Relaxed point defects in Ce3Ni4Si4 (I4/mmm)

Each is one defect in a periodic cell, named by the atoms that it adds and removes. Nearby atoms may have rearranged, and its site needn't be the most stable one. Unless it was free, the lattice is the bulk crystal's, which may come from another functional.

One interstitial He atom (Ce6HeNi8Si8, net moment 4.7 μB), relaxed in r2SCAN with the lattice free:
23
Lattice="4.0456 4.0456 0 2.0248 -2.0248 11.9065 0 0 -23.8131" pbc="T T T"
Si 2.028 2.025 -22.589
Si 4.046 4.033 -20.286
Si 2.036 2.023 -15.433
Ni 2.024 -0.001 -14.277
Ni 4.047 2.022 -14.286
Si 4.043 4.04 -13.13
Ce 2.023 2.023 -11.907
Ni 2.024 -0.001 -9.555
Ni 4.047 2.022 -9.533
Ce 0.074 0 -7.302
Ce 3.974 -0.002 -7.302
Ce 2.025 -1.951 -4.604
Ce 2.023 1.949 -4.604
Ni 2.024 -0.001 -2.351
Ni 4.047 2.022 -2.374
Ce 0 0 0
Si 6.065 2.019 1.224
Ni 2.024 -0.001 2.371
Ni 4.047 2.022 2.379
Si 4.048 0.011 3.527
He 4.047 2.022 5.953
Si 6.058 2.021 8.38
Si 4.05 0.004 10.683
